Relaxed structures: P4/mmm CoPt(101) on Im-3m W(111)

3 cells of CoPt(101) on 2 of W(111), with [10-1] along [10-1]; the film is strained by −2.3% and −3.5% in the plane and +3.2% along its normal. The learned potential PET-MAD placed the film on the substrate, for up to three pairs of terminations. DFT then relaxed up to 6 Å on each side of the interface, with the rest of the substrate held and the rest of the film rigid, and the same atoms of each slab alone.

The interface (18 Co, 18 Pt and 26 W atoms), relaxed in r2SCAN+rVV10:
62
Lattice="4.4673 0 0 0 7.7376 0 0 0 38.4" pbc="T T F"
W 2.238 3.865 7.374
W 0.005 7.734 7.374
W 2.24 1.286 8.104
W 0.007 5.154 8.104
W 0.004 2.573 8.891
W 2.238 6.442 8.891
W 2.238 3.867 9.861
W 0.004 7.735 9.861
W 2.237 1.288 10.777
W 0.003 5.157 10.777
W 0.002 2.579 11.687
W 2.235 6.447 11.687
W 0 0 12.61
W 2.234 3.869 12.61
W 2.236 1.289 13.529
W 0 5.162 13.529
W 0.002 2.579 14.422
W 2.236 6.455 14.429
W 0.012 0.007 15.318
W 2.229 3.878 15.29
W 2.244 1.29 16.27
W 0.002 5.169 16.276
W 4.44 2.587 17.189
W 2.27 6.461 17.203
W 2.164 3.877 17.824
W 0.098 0.041 17.892
Pt 2.796 0.004 19.759
Pt 2.956 2.559 19.864
Co 0.679 3.838 19.893
Pt 2.973 5.185 19.862
Co 0.675 6.393 19.916
Co 0.633 1.336 19.984
Co 3.676 1.262 22.086
Pt 1.46 2.575 22.131
Co 3.665 3.856 22.094
Pt 1.448 5.152 22.114
Co 3.671 6.479 22.082
Pt 1.45 7.736 22.125
Pt 4.391 -0.001 24.308
Co 2.163 1.285 24.33
Pt 4.396 2.58 24.307
Co 2.157 3.873 24.317
Pt 4.397 5.159 24.299
Co 2.16 6.443 24.32
Pt 2.919 0.001 26.515
Co 0.686 1.29 26.515
Pt 2.919 2.58 26.515
Co 0.686 3.869 26.515
Pt 2.919 5.159 26.515
Co 0.686 6.449 26.515
Pt 1.395 0.001 28.752
Co 3.628 1.29 28.752
Pt 1.395 2.58 28.752
Co 3.628 3.869 28.752
Pt 1.395 5.159 28.752
Co 3.628 6.449 28.752
Pt 4.337 0.001 30.989
Co 2.103 1.29 30.989
Pt 4.337 2.58 30.989
Co 2.103 3.869 30.989
Pt 4.337 5.159 30.989
Co 2.103 6.449 30.989

The strained slab of P4/mmm CoPt(101) alone (18 Co and 18 Pt atoms), relaxed in r2SCAN+rVV10:
36
Lattice="4.4673 0 0 0 7.7376 0 0 0 25.6" pbc="T T F"
Pt 2.923 0.012 7.276
Pt 2.923 2.592 7.276
Pt 2.923 5.171 7.276
Co 0.651 1.302 7.388
Co 0.651 3.881 7.388
Co 0.651 6.46 7.388
Pt 1.398 0.007 9.529
Co 3.624 1.294 9.461
Pt 1.398 2.587 9.529
Co 3.624 3.873 9.461
Pt 1.398 5.166 9.529
Co 3.624 6.453 9.461
Pt 4.355 0.007 11.707
Co 2.119 1.296 11.722
Pt 4.355 2.587 11.707
Co 2.119 3.875 11.722
Pt 4.355 5.166 11.707
Co 2.119 6.455 11.722
Pt 2.847 0.007 13.919
Co 0.614 1.297 13.919
Pt 2.847 2.586 13.919
Co 0.614 3.876 13.919
Pt 2.847 5.166 13.919
Co 0.614 6.455 13.919
Pt 1.322 0.007 16.156
Co 3.556 1.297 16.156
Pt 1.322 2.586 16.156
Co 3.556 3.876 16.156
Pt 1.322 5.166 16.156
Co 3.556 6.455 16.156
Pt 4.264 0.007 18.393
Co 2.031 1.297 18.393
Pt 4.264 2.586 18.393
Co 2.031 3.876 18.393
Pt 4.264 5.166 18.393
Co 2.031 6.455 18.393
